Relaxed surfaces of NbBrI (F-43m)

Miller indices refer to the conventional cell with roughly a = 10.8 Å. A slab's termination, or an adsorbate's site, needn't be the most stable one. Unless it was free, the lattice is the bulk crystal's, which may come from another functional.

A (100) slab (8 Br, 8 I and 8 Nb atoms), relaxed in r2SCAN:
24
Lattice="7.6982 0 0 0 7.6982 0 0 0 23.2015" pbc="T T F"
Br 0 2.053 7.303
Br 0 5.645 7.303
I 3.849 1.79 7.423
I 3.849 5.908 7.423
Nb 1.462 0 7.976
Nb 6.236 0 7.976
Nb 0 1.48 9.937
Nb 0 6.218 9.937
I 1.895 3.849 10.218
I 5.804 3.849 10.218
Br 2.088 0 10.453
Br 5.61 0 10.453
Br 3.849 1.761 12.749
Br 3.849 5.937 12.749
I 0 1.955 12.983
I 0 5.744 12.983
Nb 2.369 3.849 13.264
Nb 5.329 3.849 13.264
Nb 3.849 2.387 15.225
Nb 3.849 5.312 15.225
I 2.059 0 15.779
I 5.639 0 15.779
Br 1.796 3.849 15.898
Br 5.902 3.849 15.898

A (210) slab (20 Br, 20 I and 20 Nb atoms), relaxed in r2SCAN:
60
Lattice="10.8869 0 0 -5.4434 12.1719 0 0 0 28.513" pbc="T T F"
Br -1.632 9.209 7.323
Nb 0.714 9.347 8.404
Br 1.27 11.868 8.573
I -1.091 5.558 8.736
I -4.07 11.719 8.667
Nb -1.214 11.091 9.172
Br 9.421 1.817 9.724
I 3.953 1.757 9.924
Nb -1.139 8.263 9.966
Br 1.608 7.724 10.111
I 6.87 7.991 10.083
Nb 1.017 1.92 10.508
Nb 1.043 10.271 10.89
Br 1.59 4.367 11.109
I 4.022 10.403 11.129
Nb -0.979 3.837 11.339
I 6.952 4.31 11.268
Br -1.463 10.319 11.556
Nb 9.832 1.066 12.243
Br 4.024 6.611 12.237
I 6.792 0.632 12.417
I -1.289 6.669 12.441
Br 1.457 0.378 12.521
Nb 6.544 6.839 12.867
Nb 1.054 2.872 13.202
Br -3.925 9.302 13.597
I 4.068 3.032 13.709
I 1.435 9.162 13.656
Br 9.425 3.102 13.789
Nb 4.469 8.669 13.791
Nb 4.469 5.937 14.721
Br -1.462 11.504 14.724
I 4.068 11.574 14.804
Br 6.961 5.304 14.916
I 1.435 5.444 14.857
Nb 1.054 11.735 15.311
Nb 6.544 7.767 15.646
Br 6.9 2.057 15.992
I 1.348 1.802 16.096
I -1.289 7.937 16.072
Nb 4.388 1.368 16.27
Br 4.024 7.995 16.276
Br -1.463 4.288 16.957
I -3.935 10.296 17.245
Nb -0.979 10.77 17.174
I 4.022 4.203 17.384
Br 1.59 10.239 17.404
Nb 1.043 4.335 17.623
Nb 6.46 0.515 18.005
I 6.87 6.616 18.43
Br 1.608 6.883 18.402
Nb -1.139 6.343 18.547
I 9.397 0.678 18.589
Br 3.978 0.617 18.789
Nb -1.214 3.515 19.341
I 6.817 2.887 19.846
I -1.091 9.048 19.777
Br 1.27 2.738 19.94
Nb 0.714 5.259 20.109
Br -1.632 5.398 21.19

A (100) slab (12 Br, 12 I and 12 Nb atoms), relaxed in r2SCAN with the first 12 atoms held:
36
Lattice="7.6982 0 0 0 7.6982 0 0 0 28.6449" pbc="T T F"
Br 3.849 1.743 12.833
Br 3.849 5.955 12.833
I 0 1.952 12.942
I 0 5.746 12.942
Nb 2.391 3.849 13.292
Nb 5.307 3.849 13.292
Nb 3.849 2.391 15.353
Nb 3.849 5.307 15.353
I 1.952 0 15.703
I 5.746 0 15.703
Br 1.743 3.849 15.811
Br 5.955 3.849 15.811
Br 0 2.051 7.294
Br 0 5.647 7.294
I 3.849 1.79 7.419
I 3.849 5.908 7.419
Nb 1.463 0 7.972
Nb 6.235 0 7.972
Nb 0 1.479 9.93
Nb 0 6.219 9.93
I 1.903 3.849 10.224
I 5.796 3.849 10.224
Br 2.093 0 10.449
Br 5.605 0 10.449
Br 0 2.093 18.196
Br 0 5.605 18.196
I 3.849 1.903 18.421
I 3.849 5.796 18.421
Nb 1.479 0 18.715
Nb 6.219 0 18.715
Nb 0 1.463 20.673
Nb 0 6.235 20.673
I 1.79 3.849 21.226
I 5.908 3.849 21.226
Br 2.051 0 21.351
Br 5.647 0 21.351
